Relaxed structures: I-4 Ni3P(110) on F-43m SiC(110)

2 cells of Ni3P(110) on 4 of SiC(110), with [001] along [001]; the film is strained by +0.8% and −1.6% in the plane and +0.6% along its normal. The learned potential PET-MAD placed the film on the substrate, for up to three pairs of terminations. DFT then relaxed up to 6 Å on each side of the interface, with the rest of the substrate held and the rest of the film rigid, and the same atoms of each slab alone.

The interface (48 C, 48 Ni, 16 P and 48 Si atoms), relaxed in r2SCAN+rVV10:
160
Lattice="0 4.3503 0 -12.3046 0 0 0 0 43.2" pbc="T T F"
C -9.231 1.129 6.791
C -6.155 1.129 6.791
C -3.079 1.129 6.791
C -0.002 1.129 6.791
Si -10.77 1.952 7.028
Si -7.694 1.952 7.028
Si -4.618 1.952 7.028
Si -1.542 1.952 7.028
Si -9.23 0.003 8.26
Si -6.154 0.003 8.26
Si -3.077 0.003 8.26
Si -0.001 0.003 8.26
C -10.768 3.291 8.297
C -7.692 3.291 8.297
C -4.616 3.291 8.297
C -1.54 3.291 8.297
C -9.23 1.085 9.842
C -6.154 1.085 9.842
C -3.078 1.085 9.842
C -0.002 1.085 9.842
Si -10.768 2.173 9.868
Si -7.692 2.173 9.868
Si -4.616 2.173 9.868
Si -1.539 2.173 9.868
Si -9.229 0.003 11.383
Si -6.153 0.003 11.383
Si -3.077 0.003 11.383
Si -0.001 0.003 11.383
C -10.768 3.267 11.386
C -7.692 3.267 11.386
C -4.616 3.267 11.386
C -1.54 3.267 11.386
C -9.229 1.088 12.921
C -6.152 1.088 12.921
C -3.076 1.088 12.921
C 0 1.088 12.921
Si -10.767 2.175 12.921
Si -7.69 2.175 12.921
Si -4.614 2.175 12.921
Si -1.538 2.175 12.921
Si -9.229 0 14.459
Si -6.152 0 14.459
Si -3.076 0 14.459
Si 0 0 14.459
C -10.767 3.263 14.459
C -7.69 3.263 14.459
C -4.614 3.263 14.459
C -1.538 3.263 14.459
C -9.229 1.088 15.997
C -6.152 1.088 15.997
C -3.076 1.088 15.997
C 0 1.088 15.997
Si -10.767 2.175 15.997
Si -7.69 2.175 15.997
Si -4.614 2.175 15.997
Si -1.538 2.175 15.997
Si -9.229 0 17.535
Si -6.152 0 17.535
Si -3.076 0 17.535
Si 0 0 17.535
C -10.767 3.263 17.535
C -7.69 3.263 17.535
C -4.614 3.263 17.535
C -1.538 3.263 17.535
C -12.302 1.096 19.065
C -9.227 1.094 19.061
C -6.147 1.083 19.078
C -3.072 1.086 19.083
Si -10.762 2.18 19.075
Si -7.686 2.174 19.067
Si -4.612 2.172 19.075
Si -1.535 2.181 19.084
Si -12.292 0.021 20.599
Si -9.223 0.012 20.594
C -4.609 3.241 20.619
C -10.759 3.288 20.614
C -7.689 3.265 20.591
C -1.526 3.275 20.633
Si -6.15 4.33 20.616
Si -3.071 4.338 20.619
C -9.233 1.127 22.101
C -12.268 1.156 22.107
Si -7.694 2.161 22.124
C -6.181 1.049 22.165
C -3.046 1.092 22.178
Si -4.635 2.114 22.162
Si -10.736 2.238 22.168
Si -1.518 2.194 22.193
Si -0.015 0.118 23.64
C -7.754 3.177 23.649
C -4.637 3.256 23.576
Si -3.099 4.211 23.574
Si -9.092 0.096 23.654
C -1.453 3.284 23.732
C -10.713 3.436 23.732
Si -6.2 4.227 23.686
Ni -0.527 1.925 25.047
Ni -8.331 1.823 25.172
Ni -10.693 0.606 25.324
P -10.34 2.68 25.448
Ni -4.641 2.772 25.494
Ni -2.156 3.791 25.621
Ni -6.182 0.561 25.86
P -3.971 0.682 25.899
P -6.709 2.73 26.337
P -0.415 0.422 26.499
Ni -8.584 3.939 26.527
Ni -2.312 1.687 26.833
Ni -11.081 3.662 27.355
Ni -9.873 1.52 27.586
Ni -4.937 1.708 27.668
Ni -3.712 3.798 27.721
Ni -7.544 1.623 28.037
Ni -1.378 3.758 28.146
Ni -0.153 1.645 28.235
Ni -6.31 3.839 28.201
Ni -8.894 3.832 28.961
Ni -2.745 1.686 29.146
P -10.72 2.601 29.297
P -4.602 0.478 29.413
Ni -11.119 0.365 29.915
P -1.06 0.62 30.003
Ni -4.996 2.642 29.989
P -7.254 2.815 29.954
Ni -9.031 1.596 30.297
Ni -6.664 0.666 30.354
Ni -0.486 2.812 30.36
Ni -2.86 3.799 30.354
Ni -4.587 0.645 31.679
Ni -2.226 1.613 31.727
Ni -10.739 2.821 31.679
Ni -8.379 3.788 31.727
Ni -0.099 0.444 32.05
P -10.165 0.622 32.083
Ni -6.251 2.619 32.05
P -4.013 2.797 32.083
P -6.635 0.455 32.631
P -0.483 2.63 32.631
Ni -8.497 1.683 32.959
Ni -2.345 3.858 32.959
Ni -11.077 1.614 33.852
Ni -4.924 3.789 33.852
Ni -3.736 1.608 33.977
Ni -9.888 3.783 33.977
Ni -1.366 1.61 34.303
Ni -7.518 3.785 34.303
Ni -6.296 1.64 34.366
Ni -0.143 3.815 34.366
Ni -8.82 1.705 35.349
Ni -2.668 3.88 35.349
P -10.648 0.546 35.802
P -4.496 2.721 35.802
Ni -5 0.517 36.143
Ni -11.152 2.693 36.143
P -7.155 0.625 36.277
P -1.002 2.8 36.277
Ni -2.762 1.62 36.379
Ni -8.914 3.795 36.379
Ni -0.404 0.62 36.454
Ni -6.556 2.795 36.454

The strained slab of I-4 Ni3P(110) alone (48 Ni and 16 P atoms), relaxed in r2SCAN+rVV10:
64
Lattice="0 4.3503 0 -12.3046 0 0 0 0 24" pbc="T T F"
Ni -10.813 0.634 6.551
Ni -8.438 1.647 6.626
Ni -4.661 2.808 6.551
Ni -2.286 3.822 6.626
P -4.042 0.646 6.708
P -10.194 2.821 6.708
Ni -6.189 0.548 6.87
Ni -0.037 2.724 6.87
P -0.565 0.581 7.193
P -6.717 2.755 7.194
Ni -2.386 1.742 7.643
Ni -8.538 3.918 7.643
Ni -4.911 1.663 8.633
Ni -11.063 3.838 8.633
Ni -9.856 1.633 8.688
Ni -3.704 3.808 8.688
Ni -7.482 1.633 9.023
Ni -1.329 3.808 9.022
Ni -0.12 1.645 9.14
Ni -6.272 3.82 9.14
Ni -2.694 1.724 10.039
Ni -8.846 3.9 10.039
P -4.545 0.498 10.376
P -10.697 2.673 10.376
P -1.034 0.649 10.904
P -7.186 2.824 10.904
Ni -11.098 0.481 10.956
Ni -4.945 2.656 10.955
Ni -6.624 0.668 11.31
Ni -8.971 1.653 11.324
Ni -0.471 2.844 11.31
Ni -2.819 3.828 11.324
Ni -4.569 0.674 12.649
Ni -10.721 2.85 12.649
Ni -2.208 1.641 12.696
Ni -8.36 3.817 12.696
Ni -0.08 0.473 13.02
Ni -6.232 2.648 13.02
P -10.147 0.651 13.053
P -3.994 2.826 13.053
P -6.617 0.483 13.601
P -0.464 2.659 13.601
Ni -8.479 1.712 13.929
Ni -2.326 3.887 13.929
Ni -11.058 1.643 14.822
Ni -4.906 3.818 14.822
Ni -3.717 1.637 14.947
Ni -9.87 3.812 14.947
Ni -1.347 1.639 15.273
Ni -6.277 1.669 15.335
Ni -7.499 3.814 15.273
Ni -0.125 3.844 15.335
Ni -8.801 1.734 16.319
Ni -2.649 3.909 16.319
P -10.63 0.575 16.772
P -4.477 2.75 16.772
Ni -4.981 0.546 17.113
Ni -11.133 2.721 17.113
P -7.136 0.654 17.247
P -0.984 2.829 17.247
Ni -2.743 1.649 17.349
Ni -8.895 3.824 17.349
Ni -0.385 0.649 17.424
Ni -6.538 2.824 17.424
